Relaxed structures: LaAgOSe

A uniaxial stress strained LaAgOSe along [001]. Positive strain is tensile. Indices refer to the conventional cell of the ordered crystal (P4/nmm). The atoms and the rest of the lattice relaxed, so that the only stress is the imposed one.

LaAgOSe (P4/nmm), relaxed in PBEsol+D3 (SIESTA):
{"group": "P4/nmm", "origin": 2, "cell": {"a": 4.074, "c": 9.119}, "sites": [["Ag", "2a", 0.25, 0.75, 0], ["La", "2c", 0.25, 0.25, 0.6331], ["O", "2b", 0.25, 0.75, 0.5], ["Se", "2c", 0.25, 0.25, 0.2012]]}

LaAgOSe (P4/nmm), -2% uniaxial strain along [001], relaxed in r2SCAN (our DFT code):
{"group": "P4/nmm", "origin": 2, "cell": {"a": 4.15, "c": 9.232}, "sites": [["Ag", "2a", 0.25, 0.75, 0], ["La", "2c", 0.25, 0.25, 0.629], ["O", "2b", 0.25, 0.75, 0.5], ["Se", "2c", 0.25, 0.25, 0.1969]]}

LaAgOSe (P4/nmm), -2% uniaxial strain along [001], relaxed in PBEsol (our DFT code):
{"group": "P4/nmm", "origin": 2, "cell": {"a": 4.113, "c": 8.972}, "sites": [["Ag", "2a", 0.25, 0.75, 0], ["La", "2c", 0.25, 0.25, 0.6322], ["O", "2b", 0.25, 0.75, 0.5], ["Se", "2c", 0.25, 0.25, 0.1977]]}

LaAgOSe (P4/nmm), -2% uniaxial strain along [001], relaxed in PBEsol+D3 (GPAW):
{"group": "P4/nmm", "origin": 2, "cell": {"a": 4.084, "c": 8.901}, "sites": [["Ag", "2a", 0.25, 0.75, 0], ["La", "2c", 0.25, 0.25, 0.6337], ["O", "2b", 0.25, 0.75, 0.5], ["Se", "2c", 0.25, 0.25, 0.1989]]}

LaAgOSe (P4/nmm), -2% uniaxial strain along [001], relaxed in r2SCAN+D3(BJ)-ATM (our DFT code):
{"group": "P4/nmm", "origin": 2, "cell": {"a": 4.138, "c": 9.16}, "sites": [["Ag", "2a", 0.25, 0.75, 0], ["La", "2c", 0.25, 0.25, 0.6301], ["O", "2b", 0.25, 0.75, 0.5], ["Se", "2c", 0.25, 0.25, 0.1973]]}

LaAgOSe (P4/nmm), -2% uniaxial strain along [001], relaxed in HSE06 (our DFT code):
{"group": "P4/nmm", "origin": 2, "cell": {"a": 4.152, "c": 9.217}, "sites": [["Ag", "2a", 0.25, 0.75, 0], ["La", "2c", 0.25, 0.25, 0.6276], ["O", "2b", 0.25, 0.75, 0.5], ["Se", "2c", 0.25, 0.25, 0.1964]]}

LaAgOSe (P4/nmm), -1% uniaxial strain along [001], relaxed in r2SCAN (our DFT code):
{"group": "P4/nmm", "origin": 2, "cell": {"a": 4.139, "c": 9.327}, "sites": [["Ag", "2a", 0.25, 0.75, 0], ["La", "2c", 0.25, 0.25, 0.6286], ["O", "2b", 0.25, 0.75, 0.5], ["Se", "2c", 0.25, 0.25, 0.1966]]}

LaAgOSe (P4/nmm), -1% uniaxial strain along [001], relaxed in PBEsol (our DFT code):
{"group": "P4/nmm", "origin": 2, "cell": {"a": 4.102, "c": 9.063}, "sites": [["Ag", "2a", 0.25, 0.75, 0], ["La", "2c", 0.25, 0.25, 0.6317], ["O", "2b", 0.25, 0.75, 0.5], ["Se", "2c", 0.25, 0.25, 0.1974]]}

LaAgOSe (P4/nmm), -1% uniaxial strain along [001], relaxed in vdW-DF2 (VASP):
{"group": "P4/nmm", "origin": 2, "cell": {"a": 4.25, "c": 9.795}, "sites": [["Ag", "2a", 0.25, 0.75, 0], ["La", "2c", 0.25, 0.25, 0.6241], ["O", "2b", 0.25, 0.75, 0.5], ["Se", "2c", 0.25, 0.25, 0.2023]]}

LaAgOSe (P4/nmm), -1% uniaxial strain along [001], relaxed in PBEsol+D3 (GPAW):
{"group": "P4/nmm", "origin": 2, "cell": {"a": 4.072, "c": 8.992}, "sites": [["Ag", "2a", 0.25, 0.75, 0], ["La", "2c", 0.25, 0.25, 0.6335], ["O", "2b", 0.25, 0.75, 0.5], ["Se", "2c", 0.25, 0.25, 0.1986]]}

LaAgOSe (P4/nmm), -1% uniaxial strain along [001], relaxed in r2SCAN+D3(BJ)-ATM (our DFT code):
{"group": "P4/nmm", "origin": 2, "cell": {"a": 4.127, "c": 9.254}, "sites": [["Ag", "2a", 0.25, 0.75, 0], ["La", "2c", 0.25, 0.25, 0.6297], ["O", "2b", 0.25, 0.75, 0.5], ["Se", "2c", 0.25, 0.25, 0.1971]]}

LaAgOSe (P4/nmm), -1% uniaxial strain along [001], relaxed in HSE06 (our DFT code):
{"group": "P4/nmm", "origin": 2, "cell": {"a": 4.142, "c": 9.311}, "sites": [["Ag", "2a", 0.25, 0.75, 0], ["La", "2c", 0.25, 0.25, 0.6272], ["O", "2b", 0.25, 0.75, 0.5], ["Se", "2c", 0.25, 0.25, 0.1961]]}

LaAgOSe (P4/nmm), +1% uniaxial strain along [001], relaxed in r2SCAN (our DFT code):
{"group": "P4/nmm", "origin": 2, "cell": {"a": 4.118, "c": 9.515}, "sites": [["Ag", "2a", 0.25, 0.75, 0], ["La", "2c", 0.25, 0.25, 0.6278], ["O", "2b", 0.25, 0.75, 0.5], ["Se", "2c", 0.25, 0.25, 0.1961]]}

LaAgOSe (P4/nmm), +1% uniaxial strain along [001], relaxed in PBEsol (our DFT code):
{"group": "P4/nmm", "origin": 2, "cell": {"a": 4.081, "c": 9.246}, "sites": [["Ag", "2a", 0.25, 0.75, 0], ["La", "2c", 0.25, 0.25, 0.6308], ["O", "2b", 0.25, 0.75, 0.5], ["Se", "2c", 0.25, 0.25, 0.1966]]}

LaAgOSe (P4/nmm), +1% uniaxial strain along [001], relaxed in vdW-DF2 (VASP):
{"group": "P4/nmm", "origin": 2, "cell": {"a": 4.228, "c": 9.993}, "sites": [["Ag", "2a", 0.25, 0.75, 0], ["La", "2c", 0.25, 0.25, 0.6234], ["O", "2b", 0.25, 0.75, 0.5], ["Se", "2c", 0.25, 0.25, 0.202]]}

LaAgOSe (P4/nmm), +1% uniaxial strain along [001], relaxed in r2SCAN+D3(BJ)-ATM (our DFT code):
{"group": "P4/nmm", "origin": 2, "cell": {"a": 4.106, "c": 9.441}, "sites": [["Ag", "2a", 0.25, 0.75, 0], ["La", "2c", 0.25, 0.25, 0.6289], ["O", "2b", 0.25, 0.75, 0.5], ["Se", "2c", 0.25, 0.25, 0.1965]]}

LaAgOSe (P4/nmm), +1% uniaxial strain along [001], relaxed in HSE06 (our DFT code):
{"group": "P4/nmm", "origin": 2, "cell": {"a": 4.122, "c": 9.499}, "sites": [["Ag", "2a", 0.25, 0.75, 0], ["La", "2c", 0.25, 0.25, 0.6264], ["O", "2b", 0.25, 0.75, 0.5], ["Se", "2c", 0.25, 0.25, 0.1956]]}

LaAgOSe (P4/nmm), +2% uniaxial strain along [001], relaxed in r2SCAN (our DFT code):
{"group": "P4/nmm", "origin": 2, "cell": {"a": 4.109, "c": 9.609}, "sites": [["Ag", "2a", 0.25, 0.75, 0], ["La", "2c", 0.25, 0.25, 0.6273], ["O", "2b", 0.25, 0.75, 0.5], ["Se", "2c", 0.25, 0.25, 0.1958]]}

LaAgOSe (P4/nmm), +2% uniaxial strain along [001], relaxed in PBEsol (our DFT code):
{"group": "P4/nmm", "origin": 2, "cell": {"a": 4.071, "c": 9.338}, "sites": [["Ag", "2a", 0.25, 0.75, 0], ["La", "2c", 0.25, 0.25, 0.6304], ["O", "2b", 0.25, 0.75, 0.5], ["Se", "2c", 0.25, 0.25, 0.1963]]}

LaAgOSe (P4/nmm), +2% uniaxial strain along [001], relaxed in vdW-DF2 (VASP):
{"group": "P4/nmm", "origin": 2, "cell": {"a": 4.218, "c": 10.092}, "sites": [["Ag", "2a", 0.25, 0.75, 0], ["La", "2c", 0.25, 0.25, 0.623], ["O", "2b", 0.25, 0.75, 0.5], ["Se", "2c", 0.25, 0.25, 0.2019]]}

LaAgOSe (P4/nmm), +2% uniaxial strain along [001], relaxed in r2SCAN+D3(BJ)-ATM (our DFT code):
{"group": "P4/nmm", "origin": 2, "cell": {"a": 4.096, "c": 9.534}, "sites": [["Ag", "2a", 0.25, 0.75, 0], ["La", "2c", 0.25, 0.25, 0.6284], ["O", "2b", 0.25, 0.75, 0.5], ["Se", "2c", 0.25, 0.25, 0.1962]]}

LaAgOSe (P4/nmm), +2% uniaxial strain along [001], relaxed in HSE06 (our DFT code):
{"group": "P4/nmm", "origin": 2, "cell": {"a": 4.112, "c": 9.593}, "sites": [["Ag", "2a", 0.25, 0.75, 0], ["La", "2c", 0.25, 0.25, 0.626], ["O", "2b", 0.25, 0.75, 0.5], ["Se", "2c", 0.25, 0.25, 0.1953]]}

LaAgOSe (P4/nmm), +2% uniaxial strain along [001], relaxed in PBEsol+D3 (SIESTA):
{"group": "P4/nmm", "origin": 2, "cell": {"a": 4.052, "c": 9.302}, "sites": [["Ag", "2a", 0.25, 0.75, 0], ["La", "2c", 0.25, 0.25, 0.6324], ["O", "2b", 0.25, 0.75, 0.5], ["Se", "2c", 0.25, 0.25, 0.2002]]}

LaAgOSe (P4/nmm), +2% uniaxial strain along [001], other dimensions held, relaxed in r2SCAN (our DFT code):
{"group": "P4/nmm", "origin": 2, "cell": {"a": 4.129, "c": 9.609}, "sites": [["Ag", "2a", 0.25, 0.75, 0], ["La", "2c", 0.25, 0.25, 0.6267], ["O", "2b", 0.25, 0.75, 0.5], ["Se", "2c", 0.25, 0.25, 0.1955]]}

LaAgOSe (P4/nmm), +2% uniaxial strain along [001], other dimensions held, relaxed in PBEsol (our DFT code):
{"group": "P4/nmm", "origin": 2, "cell": {"a": 4.092, "c": 9.338}, "sites": [["Ag", "2a", 0.25, 0.75, 0], ["La", "2c", 0.25, 0.25, 0.6296], ["O", "2b", 0.25, 0.75, 0.5], ["Se", "2c", 0.25, 0.25, 0.1959]]}

LaAgOSe (P4/nmm), +2% uniaxial strain along [001], other dimensions held, relaxed in vdW-DF2 (VASP):
{"group": "P4/nmm", "origin": 2, "cell": {"a": 4.239, "c": 10.092}, "sites": [["Ag", "2a", 0.25, 0.75, 0], ["La", "2c", 0.25, 0.25, 0.6224], ["O", "2b", 0.25, 0.75, 0.5], ["Se", "2c", 0.25, 0.25, 0.2017]]}

LaAgOSe (P4/nmm), +2% uniaxial strain along [001], other dimensions held, relaxed in r2SCAN+D3(BJ)-ATM (our DFT code):
{"group": "P4/nmm", "origin": 2, "cell": {"a": 4.116, "c": 9.534}, "sites": [["Ag", "2a", 0.25, 0.75, 0], ["La", "2c", 0.25, 0.25, 0.6277], ["O", "2b", 0.25, 0.75, 0.5], ["Se", "2c", 0.25, 0.25, 0.1959]]}

LaAgOSe (P4/nmm), +2% uniaxial strain along [001], other dimensions held, relaxed in HSE06 (our DFT code):
{"group": "P4/nmm", "origin": 2, "cell": {"a": 4.132, "c": 9.593}, "sites": [["Ag", "2a", 0.25, 0.75, 0], ["La", "2c", 0.25, 0.25, 0.6253], ["O", "2b", 0.25, 0.75, 0.5], ["Se", "2c", 0.25, 0.25, 0.195]]}
